Relaxed surfaces of Cs2Mo6S3Se3 (P-3)

Miller indices refer to the conventional cell with roughly a = 9.4 Å, c = 8.9 Å. A slab's termination, or an adsorbate's site, needn't be the most stable one. Unless it was free, the lattice is the bulk crystal's, which may come from another functional.

A (10-10) slab (8 Cs, 24 Mo, 12 S and 12 Se atoms), relaxed in r2SCAN+rVV10:
56
Lattice="8.9024 0 0 0 9.4047 0 0 0 30.1719" pbc="T T F"
Se 5.58 3.584 8.181
S 1.122 3.611 8.353
Cs 5.664 9.39 8.369
Cs 1.002 0.005 8.475
Se 3.33 6.57 8.591
S 7.784 6.485 8.735
Mo 3.353 4.126 9.576
Mo 7.826 4.13 9.582
Mo 1.084 5.629 9.794
Mo 5.555 5.638 9.794
Se 3.335 1.693 10.564
S 7.783 1.853 10.597
Mo 1.084 3.202 10.797
Mo 5.554 3.199 10.786
Mo 3.354 6.211 11.2
Mo 7.823 6.211 11.203
S 1.124 7.553 11.4
Se 5.576 7.712 11.445
Mo 3.354 3.771 12.2
Mo 7.823 3.775 12.202
Mo 1.084 5.281 12.407
Mo 5.554 5.278 12.409
S 1.122 2.942 13.274
Se 5.577 2.822 13.382
Cs 3.204 0.004 13.741
Cs 7.922 0.001 13.741
S 7.785 5.785 13.665
Se 3.331 5.828 13.819
Cs 0.981 4.701 16.431
Cs 5.698 4.699 16.431
Se 5.572 8.279 16.353
S 1.118 8.322 16.507
Se 3.325 1.881 16.79
S 7.781 1.761 16.897
Mo 3.348 8.829 17.763
Mo 7.819 8.826 17.764
Mo 1.08 0.927 17.97
Mo 5.548 0.931 17.972
Se 3.327 6.395 18.726
S 7.778 6.555 18.771
Mo 1.079 7.896 18.969
Mo 5.548 7.896 18.971
Mo 3.348 1.503 19.386
Mo 7.818 1.5 19.374
S 1.12 2.849 19.575
Se 5.567 3.01 19.607
Mo 3.348 8.469 20.378
Mo 7.818 8.478 20.378
Mo 1.076 0.573 20.59
Mo 5.549 0.576 20.596
S 1.118 7.622 21.437
Se 5.573 7.537 21.58
Cs 7.9 4.697 21.697
S 7.781 1.092 21.819
Cs 3.239 4.717 21.803
Se 3.322 1.118 21.991

A (10-12) slab (12 Cs, 36 Mo, 18 S and 18 Se atoms), relaxed in r2SCAN+rVV10:
84
Lattice="9.4047 0 0 0 18.5633 0 0 0 28.4449" pbc="T T F"
Se 2.935 15.141 8.178
S 7.686 5.649 8.321
Mo 5.282 14.261 8.731
Mo 0.535 4.826 8.777
Se 7.701 13.46 9.09
S 2.8 4.002 9.218
Mo 3.382 12.933 9.398
Mo 8.017 3.541 9.49
Cs 4.678 6.967 9.701
Mo 5.619 12.138 9.842
Cs 0.038 16.558 9.841
Mo 0.847 2.721 9.951
S 1.088 7.083 10.048
Se 5.848 16.623 9.991
Cs 0.073 10.534 10.425
Se 3.672 10.604 10.524
S 8.32 1.395 10.668
Mo 8.459 5.819 10.706
Mo 3.777 15.203 10.704
Cs 4.726 1.433 10.793
Mo 1.537 4.927 11.207
Mo 6.279 14.329 11.194
S 6.559 4.438 11.541
Se 1.741 13.727 11.471
Mo 4.162 12.85 11.948
Mo 8.816 3.502 12.009
Se 7.525 7.945 12.085
S 2.93 17.167 12.179
Se 6.621 12.04 12.408
S 1.757 2.792 12.458
Mo 0.578 7.062 12.53
Mo 5.285 16.406 12.577
Se 3.011 6.238 13.053
S 7.563 15.546 13.087
Mo 7.898 5.658 13.328
Mo 3.21 14.965 13.318
Mo 0.933 4.789 13.817
Se 1.122 9.401 13.783
Mo 5.65 14.106 13.798
Cs 9.376 18.519 13.796
S 5.759 0 13.946
Cs 4.695 9.387 13.9
Cs 4.709 3.421 14.545
S 3.646 12.808 14.499
Mo 8.472 8.019 14.628
Cs 0.029 12.852 14.649
Mo 3.755 17.265 14.647
Se 8.283 3.407 14.662
Mo 1.506 7.15 15.117
Mo 6.195 16.406 15.127
Se 6.394 6.57 15.392
S 1.841 15.825 15.357
Mo 8.827 5.746 15.915
Mo 4.12 14.965 15.868
Se 2.784 0.768 16.036
S 7.647 10.016 15.987
S 6.475 14.204 16.266
Se 1.879 4.862 16.36
Mo 0.589 9.305 16.436
Mo 5.243 18.522 16.497
S 2.845 8.37 16.904
Se 7.664 17.645 16.974
Mo 7.868 7.881 17.238
Mo 3.126 17.043 17.251
Mo 0.946 6.989 17.739
Cs 4.679 11.375 17.652
Mo 5.628 16.169 17.741
S 1.085 11.413 17.776
Se 5.733 2.204 17.921
Cs 9.332 2.273 18.019
S 8.316 5.725 18.397
Mo 8.557 10.087 18.494
Se 3.557 14.749 18.454
Mo 3.785 0.67 18.603
Cs 9.367 14.814 18.604
Cs 4.727 5.841 18.744
Mo 1.387 9.267 18.955
Mo 6.023 18.438 19.046
S 6.604 8.806 19.227
Se 1.704 17.911 19.355
Mo 8.87 7.982 19.668
Mo 4.122 17.11 19.714
S 1.719 7.159 20.123
Se 6.47 16.231 20.267

A (10-11) slab (8 Cs, 24 Mo, 12 S and 12 Se atoms), relaxed in r2SCAN+rVV10 with the first 23 atoms held:
56
Lattice="9.4047 0 0 4.7023 12.066 0 0 0 30.3368" pbc="T T F"
Se 7.708 3.825 12.54
S 6.468 0.363 13.047
Mo 3.193 3.398 13.032
Mo 3.766 5.981 13.482
Mo 5.638 2.728 13.764
Mo 6.211 5.311 14.214
S 12.341 8.346 14.199
Se 11.102 4.884 14.707
Cs 9.405 1.599 14.782
Se 3.583 1.621 14.949
Mo 5.279 7.788 14.857
Cs 9.405 10.193 15.285
Mo 4.129 4.217 15.41
S 5.785 10.261 15.417
S 7.55 7.08 15.582
Mo 3.195 6.7 16.046
Se 6.588 3.575 16.138
Mo 3.772 9.252 16.473
Mo 5.632 6.026 16.783
Se 12.222 11.703 17.118
Mo 6.209 8.577 17.21
S 11.259 8.197 17.673
S 3.62 5.016 17.839
S 2.976 1.781 8.255
Mo 5.226 1.157 8.949
Cs 9.401 3.304 9.17
S 5.785 3.685 9.449
S 7.489 0.485 9.621
Mo 3.299 0.158 10.035
Mo 3.748 2.697 10.465
Mo 10.24 11.583 10.726
Se 2.825 5.161 11.109
Mo 6.228 2.002 11.215
S 1.854 1.664 11.711
Mo 5.278 4.463 11.793
S 8.307 10.557 11.834
Cs 4.73 10.587 11.948
Se 5.817 7.071 12.297
Mo 4.113 0.912 12.425
Cs 9.385 7.151 12.395
Mo 5.275 11.063 17.817
Cs 9.454 5.09 17.943
Se 1.09 1.579 18.388
Mo 4.127 7.505 18.433
Cs 4.662 1.637 18.507
Se 7.695 10.368 18.529
S 6.485 6.912 19.039
Mo 12.567 9.952 19.031
Mo 8.541 0.389 19.562
Mo 5.658 9.268 19.775
Mo 6.076 11.833 20.236
Se 11.164 11.49 20.733
Se 3.585 8.178 20.923
Cs 9.381 8.424 21.017
Mo 13.574 10.817 21.32
Se 6.51 10.175 22.135

A (01-11) slab (8 Cs, 24 Mo, 12 S and 12 Se atoms), relaxed in r2SCAN+rVV10:
56
Lattice="9.4047 0 0 -4.7023 12.066 0 0 0 30.3982" pbc="T T F"
Se -1.755 5.654 8.201
Mo 0.58 5.017 9.039
Cs 4.746 7.374 9.42
S 1.127 7.537 9.548
Se 2.985 4.327 9.636
Mo -1.335 3.998 10.111
Mo -0.911 6.552 10.558
Mo 0.9 3.377 10.807
Mo 1.571 5.87 11.327
S -1.762 8.903 11.292
S 6.598 5.48 11.774
Mo 0.595 8.303 11.894
Se 8.332 2.185 11.956
Cs 4.764 2.368 12.02
Cs 4.705 10.783 12.323
Se 1.12 10.91 12.362
Mo -0.552 4.762 12.522
S 2.876 7.674 12.681
Mo -1.483 7.211 13.091
S 1.79 4.231 13.179
Mo -0.928 9.825 13.562
Mo 0.95 6.551 13.837
Se 2.815 0.212 14.17
Mo 1.512 9.175 14.304
Se -3 8.718 14.766
Cs 4.729 5.465 14.884
S -1.059 5.589 14.948
Mo 0.566 11.624 14.899
S 5.761 2.05 15.451
Cs -0.026 2.174 15.514
Mo -0.566 8.081 15.499
Se 3 10.986 15.632
Mo -1.512 10.53 16.094
Se 1.887 7.426 16.228
Mo 3.752 1.088 16.561
Mo 0.928 9.88 16.836
S 2.912 3.408 17.22
Mo 6.185 0.428 17.307
S -2.876 12.031 17.717
Mo 5.255 2.877 17.876
Se -1.12 8.795 18.036
Cs 4.7 8.922 18.075
Cs -0.061 5.271 18.378
Se 5.775 5.454 18.443
Mo -0.595 11.402 18.504
S 7.509 2.159 18.624
Mo 3.131 1.769 19.071
S 1.762 10.802 19.107
Mo 3.802 4.261 19.591
Mo 5.613 1.086 19.84
Mo 6.037 3.641 20.287
Se 1.718 3.311 20.762
S 3.576 0.101 20.85
Cs -0.044 0.265 20.979
Mo 4.122 2.621 21.359
Se 6.458 1.985 22.197

A (02-21) slab (12 Cs, 36 Mo, 18 S and 18 Se atoms), relaxed in r2SCAN+rVV10:
84
Lattice="9.4047 0 0 -4.7023 19.5792 0 0 0 30.888" pbc="T T F"
Se 7.696 6.026 8.191
Cs 4.777 7.979 8.855
S 1.18 8.225 8.928
Mo 0.617 5.666 9.201
Se 3.011 5.17 9.993
Mo -0.87 7.59 10.17
S -1.715 10.057 10.154
Mo 8.09 5.031 10.521
Cs 4.762 12.045 10.642
Se 1.172 12.296 10.592
Mo 0.641 9.671 10.928
Mo 1.602 7.16 11.126
Mo 0.917 4.637 11.388
S 6.625 6.957 11.65
S 2.915 9.29 11.88
Se -1.834 14.149 11.872
Mo -0.886 11.615 12.039
Mo -1.451 8.998 12.388
Mo -0.533 6.479 12.588
S 1.103 16.277 12.579
Cs 4.709 16.356 12.697
Se 8.333 3.862 12.829
Mo 0.608 13.741 12.773
Cs 4.777 4.084 12.877
Mo 1.549 11.212 12.958
Mo 0.977 8.586 13.313
S 1.802 6.17 13.396
Se 6.439 10.939 13.532
Se 3.043 13.352 13.682
S -1.778 18.139 13.834
Mo -0.914 15.69 13.893
Mo -1.475 13.058 14.24
Cs -0.026 0.748 14.295
Se 5.799 0.809 14.261
Mo -0.537 10.535 14.42
Cs 4.752 7.863 14.644
S -1.044 8.006 14.649
Mo 0.566 17.77 14.607
Mo 1.511 15.29 14.816
Mo 0.956 12.66 15.158
Se 1.906 10.142 15.334
S -2.841 14.986 15.34
S 2.841 17.396 15.548
Se 2.796 2.661 15.554
Mo 3.746 0.143 15.73
Mo -1.511 17.092 16.072
S 5.746 4.797 16.239
Cs -0.049 4.94 16.244
Mo -0.566 14.612 16.281
Mo 5.24 2.268 16.468
Se -1.097 11.994 16.627
Cs 4.729 12.055 16.593
Mo 1.475 19.325 16.648
Mo 0.914 16.693 16.995
S 1.778 14.243 17.054
Se -3.043 19.031 17.206
Se 7.668 1.864 17.356
S 2.9 6.633 17.492
Mo 3.726 4.217 17.575
Mo 3.154 1.591 17.93
Cs -0.075 8.719 18.011
Se 5.774 8.942 18.059
Mo -0.608 18.641 18.115
Cs 4.696 16.026 18.191
Mo 5.235 6.325 18.3
S -1.103 16.105 18.309
Mo 6.153 3.805 18.5
Mo 5.589 1.188 18.849
S 1.788 3.513 19.008
Se 1.834 18.233 19.016
S 7.482 5.846 19.237
Mo 3.785 8.166 19.5
Mo 3.101 5.644 19.762
Mo 4.061 3.132 19.96
Cs -0.059 0.758 20.246
Se 3.53 0.508 20.296
Mo 6.017 7.772 20.367
S 6.417 2.746 20.734
Mo 5.572 5.213 20.718
Se 1.691 7.634 20.895
Mo 4.085 7.137 21.687
S 3.523 4.578 21.96
Cs -0.075 4.824 22.033
Se 6.411 6.777 22.697

A (20-23) slab (20 Cs, 60 Mo, 30 S and 30 Se atoms), relaxed in r2SCAN+rVV10 with the first 76 atoms held:
140
Lattice="9.4047 0 0 4.7023 30.233 0 0 0 31.7211" pbc="T T F"
Mo 10.335 8.874 12.659
S 11.17 27.718 12.669
Se 11.102 19.993 12.796
Se 7.708 0.978 12.86
Mo 8.475 12.097 12.997
S 12.341 23.487 12.987
Mo 3.193 0.462 13.258
Se 5.822 4.224 13.271
Cs 9.405 4.212 13.439
Mo 4.129 19.199 13.353
S 8.322 7.674 13.493
Mo 5.279 22.809 13.52
Cs 4.702 7.716 13.637
Mo 10.912 11.29 13.585
Mo 10.341 29.893 13.842
Se 6.588 18.425 13.938
S 6.557 10.825 13.964
Se 7.519 14.371 14.116
S 7.55 21.972 14.091
Mo 3.766 2.904 14.212
Cs 9.405 25.081 14.417
Mo 8.828 9.988 14.534
Mo 12.6 21.507 14.469
S 5.785 25.122 14.561
Cs 4.702 28.584 14.615
Mo 9.978 13.597 14.701
Mo 6.211 2.102 14.796
Se 8.285 28.572 14.783
S 1.766 9.31 15.068
Mo 5.632 20.699 15.058
Se 1.697 1.585 15.194
Se 3.005 12.804 15.258
S 2.937 5.079 15.385
Mo 3.772 23.922 15.395
Mo 7.896 12.287 15.656
Se 10.524 16.05 15.669
Mo 4.129 0.791 15.751
Cs 4.702 16.037 15.837
Mo 5.279 4.401 15.919
S 3.62 19.5 15.892
Cs 9.405 19.541 16.035
Mo 6.209 23.115 15.983
Mo 10.341 11.485 16.24
Se 6.588 0.018 16.336
S 11.259 22.65 16.362
S 7.55 3.564 16.489
Se 12.222 26.196 16.514
Mo 8.469 14.729 16.61
Cs 9.405 6.673 16.816
Mo 3.195 3.099 16.867
Mo 4.125 21.813 16.932
S 5.785 6.714 16.959
Cs 4.702 10.176 17.014
Mo 5.275 25.423 17.1
Se 8.285 10.164 17.182
Mo 10.914 13.927 17.195
Mo 5.632 2.291 17.456
S 6.468 21.135 17.466
Se 6.4 13.41 17.592
Se 7.708 24.629 17.657
Mo 3.772 5.515 17.793
S 7.639 16.904 17.783
Mo 8.832 12.617 18.149
Mo 12.598 24.112 18.054
Se 5.822 27.875 18.067
Cs 9.405 27.863 18.235
S 3.62 1.092 18.29
Mo 9.982 16.226 18.317
Cs 9.405 1.133 18.433
Mo 6.209 4.707 18.382
Mo 5.638 23.31 18.639
Se 1.885 11.843 18.735
S 1.854 4.242 18.76
Se 2.817 7.789 18.913
S 2.848 15.389 18.887
Mo 13.171 26.554 19.009
S 7.678 30.063 8.256
Mo 9.928 29.313 8.81
Se 12.308 20.966 9.33
S 12.192 28.523 9.335
Cs 9.403 1.143 9.452
Mo 8.003 28.117 9.676
S 5.785 1.458 9.805
Mo 5.248 20.152 9.987
Mo 10.24 27.351 10.223
Se 7.662 19.4 10.448
Mo 3.749 0.287 10.603
S 7.735 11.603 10.642
Mo 3.341 18.937 10.827
Cs 9.409 22.592 10.776
Se 5.823 22.658 10.92
S 8.31 26.124 11.105
Mo 9.984 10.838 11.208
Cs 4.728 26.14 11.214
Mo 10.931 29.689 11.199
Mo 5.575 18.194 11.371
S 6.556 29.26 11.619
Se 2.826 2.574 11.724
S 2.846 10.112 11.774
Mo 3.75 21.354 11.826
Cs 4.693 13.1 11.854
Mo 8.073 9.655 12.059
S 10.489 13.295 12.204
Cs 9.45 16.716 12.156
Mo 8.816 28.378 12.168
Mo 5.278 1.755 12.256
Se 3.626 16.781 12.264
Mo 6.246 20.542 12.421
Mo 7.866 14.901 19.243
Cs 4.66 18.5 19.25
Mo 4.127 3.414 19.367
S 10.474 18.48 19.403
Mo 5.275 7.024 19.47
Se 3.585 22.012 19.558
Mo 6.031 25.784 19.585
Cs 9.391 22.08 19.681
S 6.483 2.711 19.844
Mo 10.346 14.079 19.844
Se 7.695 6.201 20.029
Se 11.132 25.301 19.978
Mo 8.545 17.236 20.259
Mo 3.162 5.694 20.439
Mo 4.14 24.595 20.45
Se 5.79 9.443 20.542
S 8.313 12.886 20.627
Cs 9.363 9.479 20.683
Mo 10.778 16.47 20.819
Mo 5.658 4.876 21.032
Cs 4.724 13.066 21.002
S 6.584 16.04 21.107
Se 6.477 23.791 21.128
Mo 3.84 8.043 21.456
Mo 8.847 15.268 21.653
Se 3.585 3.579 21.942
Mo 6.076 7.3 21.992
Cs 9.383 3.809 22.089
S 11.1 14.496 22.202
Se 1.761 6.862 22.413
Mo 4.171 6.089 22.854
Se 6.511 5.296 23.525

A (20-21) slab (12 Cs, 36 Mo, 18 S and 18 Se atoms), relaxed in r2SCAN+rVV10 with the first 45 atoms held:
84
Lattice="9.4047 0 0 4.7023 19.5792 0 0 0 30.799" pbc="T T F"
S 5.785 14.928 12.464
S 3.62 2.583 12.676
Mo 5.279 12.401 12.691
Cs 9.405 2.689 12.781
Mo 6.211 9.847 12.839
S 6.468 4.78 13.247
Mo 5.638 7.251 13.204
Se 11.102 9.592 13.439
S 7.55 11.951 13.598
Se 12.222 16.821 13.641
Mo 3.772 14.291 13.779
Mo 3.195 11.731 14.156
Se 5.822 19.046 14.172
Mo 4.129 9.173 14.313
Cs 9.405 19.117 14.325
Cs 9.405 6.489 14.519
Mo 5.275 16.434 14.53
Se 3.583 6.561 14.671
Mo 6.209 13.875 14.688
Mo 5.632 11.316 15.064
Se 6.588 8.785 15.202
S 11.259 13.655 15.246
Se 7.708 16.015 15.405
S 7.639 1.247 15.597
Mo 13.171 18.355 15.64
Mo 12.598 15.759 16.005
Cs 4.702 3.338 16.063
S 1.082 3.444 16.168
Mo 4.125 13.205 16.153
Mo 0.577 0.918 16.394
S 3.62 10.679 16.379
Cs 9.405 10.785 16.484
Mo 6.211 17.943 16.542
Mo 5.638 15.346 16.907
S 6.468 12.875 16.95
Se 11.102 17.687 17.142
S 2.848 0.467 17.301
Se 7.519 5.338 17.344
Mo 8.475 2.807 17.482
Mo 7.898 0.248 17.859
Se 10.524 7.562 17.876
Cs 4.702 7.634 18.028
Mo 13.534 17.268 18.017
Mo 9.978 4.95 18.233
Cs 9.405 14.584 18.222
S 2.99 4.629 8.253
Cs 9.413 6.346 8.665
S 5.797 6.833 8.807
Mo 5.239 4.261 9.11
Se 2.84 8.744 9.926
S 7.499 3.832 9.959
Mo 3.761 6.187 10.065
Mo 3.31 3.642 10.454
Se 5.823 10.947 10.489
Cs 9.422 10.887 10.615
Mo 5.285 8.304 10.8
Mo 6.235 5.767 11
Mo 5.551 3.25 11.31
S 1.862 5.587 11.571
Se 7.721 7.929 11.704
S 12.331 12.741 11.903
Mo 3.775 10.276 11.95
Mo 3.199 7.635 12.283
Mo 4.119 5.088 12.487
Cs 9.388 14.768 12.492
Mo 1.501 2.411 18.41
Se 3.586 14.658 18.364
Mo 5.623 19.393 18.755
S 6.548 2.156 18.949
Se 6.578 16.86 18.914
Se 2.997 4.5 19.112
Mo 8.553 6.819 19.408
Mo 7.861 4.276 19.708
Mo 8.826 1.74 19.881
S 13.017 18.775 20.057
Cs 9.407 19.02 20.08
Mo 10.79 6.437 20.247
S 1.771 1.37 20.647
Mo 0.951 3.856 20.64
Se 6.475 6.283 20.835
Mo 8.878 5.813 21.6
Se 8.279 3.165 22.048
Cs 4.685 3.49 22.078
Se 1.806 5.468 22.583

A (2-1-13) slab (20 Cs, 60 Mo, 30 S and 30 Se atoms), relaxed in r2SCAN+rVV10:
140
Lattice="16.2894 0 0 8.1447 16.6812 0 0 0 30.238" pbc="T T F"
Se 15.879 10.256 8.214
S 10.413 14.287 8.276
Mo 7.989 14.118 8.477
S 21.857 13.825 8.617
Cs 13.535 12.885 9.222
Se 10.484 4.132 9.388
Mo 17.412 8.558 9.396
Mo 9.47 12.431 9.534
Mo 14.969 8.266 9.555
S 24.093 16.467 9.558
Mo 7.953 3.771 9.694
Mo 7.006 12.192 9.692
Se 5.409 3.488 9.796
Cs 10.788 7.76 9.852
Cs 13.691 2.538 10.162
Se 19.026 6.802 10.333
Mo 9.41 14.834 10.512
Mo 16.475 6.605 10.591
Mo 9.455 2.156 10.693
Se 13.935 6.176 10.696
Se 7.693 6.289 10.724
S 8.502 10.496 10.684
Mo 23.026 14.55 10.707
S 18.54 10.422 10.782
Cs 19.029 13.899 10.784
Mo 7.061 1.867 10.873
Mo 16.062 10.231 10.855
S 13.603 9.854 11.102
S 10.822 13.128 11.65
Cs 5.396 8.919 11.725
Mo 9.375 4.577 11.792
Se 8.608 0.04 11.889
Se 2.417 0.146 11.922
Mo 8.36 12.738 11.852
Mo 6.711 4.237 11.994
Mo 17.704 8.417 11.985
S 15.868 12.526 12.037
S 22.171 12.592 12.008
Mo 24.259 16.518 12.102
Mo 15.037 8.115 12.166
Cs 2.762 3.786 12.266
Se 21.628 16.228 12.304
Se 10.983 2.83 12.882
Cs 13.597 15.21 12.874
Mo 8.391 2.453 13.111
Mo 17.472 10.882 13.065
Se 15.884 2.307 13.191
S 10.404 6.465 13.247
S 16.652 6.52 13.192
Mo 14.86 10.589 13.248
Mo 9.571 14.756 13.224
Se 5.801 2.153 13.311
Mo 7.93 6.202 13.37
Cs 10.828 10.02 13.436
Mo 23.246 14.465 13.412
S 5.472 5.832 13.63
S 18.932 9.177 14.144
Mo 1.23 0.556 14.308
Cs 13.586 5.021 14.278
Mo 16.464 8.822 14.355
Se 18.657 12.865 14.429
Mo 14.901 0.26 14.496
Mo 9.563 4.454 14.47
S 7.709 8.517 14.531
S 13.989 8.605 14.499
Se 8.582 12.709 14.542
Mo 16.065 12.557 14.627
Mo 6.962 4.129 14.667
Se 13.451 12.24 14.832
Cs 19 16.511 14.884
Cs 21.724 11.221 15.354
Se 10.983 15.492 15.406
Mo 9.327 6.922 15.571
Mo 8.369 15.175 15.611
S 2.3 2.445 15.739
S 8.58 2.534 15.707
Mo 17.678 10.791 15.742
Se 15.852 15.023 15.696
Mo 6.727 6.596 15.768
Se 22.066 14.867 15.809
Mo 16.115 2.229 15.883
Mo 15.06 10.494 15.93
Cs 18.993 6.03 15.96
S 13.647 1.874 16.094
S 10.817 5.219 16.608
Cs 5.462 1.031 16.802
Mo 17.478 13.267 16.826
Mo 8.359 4.848 16.868
Se 10.488 8.897 16.927
Mo 1.43 0.462 16.99
S 15.927 4.531 17.046
S 5.886 4.585 16.991
Se 16.695 8.744 17.047
Mo 14.863 12.976 17.014
Mo 7.899 8.598 17.127
Mo 15.107 0.169 17.173
Se 5.306 8.22 17.355
Cs 10.837 12.522 17.364
Se 19.096 11.504 17.934
Cs 13.527 7.265 17.972
Mo 17.542 2.935 18.072
Mo 16.465 11.214 18.136
Mo 9.578 6.814 18.244
S 18.553 15.14 18.23
S 8.566 15.206 18.201
Mo 14.875 2.633 18.253
Se 13.873 10.904 18.316
Se 7.681 11.01 18.349
Mo 6.914 6.473 18.446
Mo 16.074 14.994 18.386
Cs 10.894 2.132 18.513
S 13.612 14.603 18.588
S 2.687 1.196 19.136
Mo 16.517 0.82 19.383
Mo 9.229 9.184 19.365
S 14.039 0.628 19.456
Se 8.597 4.761 19.514
Se 18.644 4.874 19.542
Mo 6.835 8.895 19.545
Mo 17.698 13.182 19.531
Cs 21.695 13.833 19.454
S 7.787 0.555 19.554
Mo 16.104 4.446 19.646
Mo 15.024 12.898 19.726
Se 13.553 4.248 19.904
Cs 18.888 8.512 20.076
Cs 5.502 3.291 20.386
Se 10.881 7.562 20.442
Mo 8.336 7.279 20.544
Mo 17.428 15.54 20.546
Mo 17.61 2.784 20.683
S 16.631 11.265 20.68
Mo 14.965 15.301 20.704
Mo 15.167 2.493 20.842
Se 5.805 6.918 20.85
Cs 10.899 14.847 21.016
S 18.866 13.907 21.621
Mo 16.445 13.614 21.76
Se 0.411 0.794 22.024
S 14.021 13.445 21.962

A (11-23) slab (20 Cs, 60 Mo, 30 S and 30 Se atoms), relaxed in r2SCAN+rVV10:
140
Lattice="16.2894 0 0 8.1447 16.6812 0 0 0 31.3485" pbc="T T F"
S 7.786 15.197 8.29
Se 18.678 9.223 9.319
Se 7.709 5.081 9.379
Mo 9.296 13.636 9.369
Mo 6.848 13.346 9.516
Se 13.6 8.672 9.708
Mo 16.139 8.97 9.651
Cs 19.147 12.723 9.831
Cs 5.556 7.876 10.312
S 10.768 11.96 10.37
Mo 9.224 3.342 10.516
Mo 8.357 11.682 10.589
Mo 6.833 3.062 10.694
Mo 17.65 7.304 10.697
S 15.97 11.332 10.718
S 5.931 11.368 10.683
S 10.396 15.537 10.728
Cs 2.599 2.403 10.793
Mo 7.92 15.312 10.776
Mo 15.195 7.045 10.865
S 21.767 14.919 11.061
Cs 13.487 13.879 11.378
Se 10.871 1.621 11.473
Mo 8.311 1.436 11.694
Mo 17.571 9.703 11.709
Se 5.78 0.997 11.871
Se 15.814 1.068 11.897
Se 16.733 5.209 11.872
Se 10.499 5.352 11.861
Mo 14.899 9.41 11.89
Mo 9.577 13.522 11.943
Mo 7.908 5.076 12.038
Mo 6.916 13.202 12.121
Cs 10.951 8.952 12.225
Se 5.307 4.736 12.259
S 18.995 7.999 12.818
Cs 13.564 3.737 12.856
Mo 16.542 7.609 13.037
Mo 9.321 16.011 13.007
S 18.604 11.607 13.146
Mo 9.565 3.267 13.151
S 7.746 7.372 13.238
S 14.068 7.438 13.174
S 8.54 11.633 13.185
Mo 23.005 15.692 13.191
Mo 16.127 11.371 13.279
Mo 6.898 2.959 13.355
Cs 19.049 15.24 13.385
S 13.656 11.011 13.511
Cs 5.436 10.013 13.997
Se 10.958 14.29 14.129
Mo 9.342 5.719 14.223
Se 15.87 13.833 14.331
Mo 8.337 13.947 14.32
Se 8.556 1.229 14.434
Se 2.342 1.344 14.371
Mo 6.729 5.427 14.425
Mo 17.736 9.618 14.401
Se 22.031 13.624 14.524
Mo 16.047 1.021 14.579
Mo 15.129 9.317 14.586
Se 13.444 0.688 14.775
Cs 2.673 4.989 14.857
S 10.805 4.023 15.307
Cs 13.55 16.538 15.436
Mo 8.34 3.656 15.515
Mo 17.519 12.094 15.456
S 16.731 7.703 15.629
Mo 14.905 11.778 15.644
S 15.848 3.347 15.719
S 5.866 3.455 15.693
S 10.424 7.595 15.656
Mo 9.529 15.953 15.705
Mo 7.949 7.395 15.834
Cs 10.884 11.194 15.913
Mo 23.205 15.638 15.892
S 5.484 7.027 16.042
Cs 13.617 6.062 16.492
Se 19.135 10.362 16.573
Mo 1.16 1.734 16.762
Mo 16.532 10.03 16.769
Se 18.692 14.108 16.824
Mo 14.843 1.433 16.948
Mo 9.56 5.624 16.924
Se 7.733 9.821 16.914
Se 13.948 9.707 16.978
Mo 16.097 13.784 17.029
Se 8.564 13.898 17.018
Mo 6.948 5.332 17.125
Se 13.476 13.441 17.22
Cs 10.854 1.037 17.351
S 2.634 0.04 17.838
Mo 9.391 8.091 17.994
Cs 21.674 12.491 17.963
S 8.543 3.678 18.111
Mo 8.307 16.361 18.07
S 2.221 3.613 18.175
Mo 6.724 7.784 18.197
Mo 17.719 12.04 18.158
S 15.894 16.099 18.164
S 22.119 16.125 18.202
Mo 16.037 3.441 18.311
Mo 15.113 11.721 18.342
S 13.584 3.052 18.531
Cs 19.015 7.314 18.493
Cs 5.338 2.099 19.124
Se 10.983 6.315 19.089
Mo 17.518 14.53 19.228
Mo 8.381 5.974 19.311
Mo 14.857 14.21 19.405
Mo 1.39 1.641 19.458
Se 5.791 5.698 19.487
Se 15.845 5.841 19.477
Se 16.765 9.982 19.451
Se 10.509 10.054 19.478
Mo 15.008 1.347 19.64
Mo 7.979 9.615 19.654
Se 5.418 9.43 19.875
Cs 10.947 13.853 19.97
S 18.956 12.813 20.287
Mo 17.384 4.006 20.484
Cs 13.69 8.648 20.556
S 14.038 12.195 20.62
Mo 16.514 12.42 20.572
S 8.464 16.4 20.631
Mo 14.929 3.746 20.651
Mo 9.456 7.988 20.655
S 18.503 16.364 20.665
Mo 7.065 7.708 20.832
Mo 16.077 16.05 20.76
Cs 10.734 3.174 21.037
S 13.666 15.772 20.979
Cs 21.577 15.009 21.518
Se 2.689 2.379 21.64
Mo 16.44 2.081 21.697
Mo 17.586 14.385 21.832
Se 13.901 1.828 22.029
Se 8.581 5.97 21.969
Mo 15.138 14.095 21.979
S 16.648 12.535 23.059

A (0001) slab (8 Cs, 24 Mo, 12 S and 12 Se atoms), relaxed in r2SCAN+rVV10:
56
Lattice="9.4047 0 0 -4.7023 8.1447 0 0 0 32.2296" pbc="T T F"
Mo 1.392 0.145 8.349
Mo 8.583 1.133 8.349
S 1.139 2.581 8.334
Cs 4.702 2.715 8.31
S -3.037 5.868 8.334
Mo 4.132 6.867 8.349
S 1.898 7.841 8.334
Cs 0 5.43 10.075
Mo 0.606 1.432 10.528
Mo -3.765 6.904 10.528
Mo 3.159 7.953 10.528
Se 3.001 0.395 10.583
Se 7.563 2.401 10.583
Se 3.544 5.349 10.583
Mo 1.507 0.199 12.771
Mo 8.479 1.206 12.771
Se 1.134 2.822 12.788
Se -2.825 5.751 12.788
Mo 4.121 6.74 12.771
Se 1.691 7.716 12.788
Cs 4.702 2.715 12.925
S 2.847 0.384 15
Mo 0.583 1.403 15.024
S 7.649 2.274 15
S 3.611 5.487 15
Mo -3.779 6.938 15.024
Mo 3.196 7.948 15.024
Cs 0 5.43 15.096
Cs 4.702 2.715 17.134
Mo 1.506 0.196 17.206
Mo 8.481 1.206 17.206
S 1.091 2.657 17.23
S -2.946 5.871 17.23
Mo 4.119 6.742 17.206
S 1.855 7.761 17.23
Cs 0 5.43 19.304
Se 3.011 0.429 19.441
Se 7.528 2.393 19.441
Se 3.568 5.322 19.441
Mo 0.582 1.405 19.459
Mo -3.777 6.938 19.459
Mo 3.195 7.946 19.459
Se 1.159 2.796 21.647
Se -2.86 5.743 21.647
Se 1.702 7.75 21.647
Mo 1.543 0.192 21.702
Mo 8.467 1.24 21.702
Mo 4.097 6.713 21.702
Cs 4.702 2.715 22.154
S 2.804 0.304 23.895
Mo 0.571 1.278 23.881
S 7.739 2.277 23.895
Cs 0 5.43 23.92
S 3.563 5.564 23.895
Mo -3.881 7.012 23.881
Mo 3.31 8 23.881
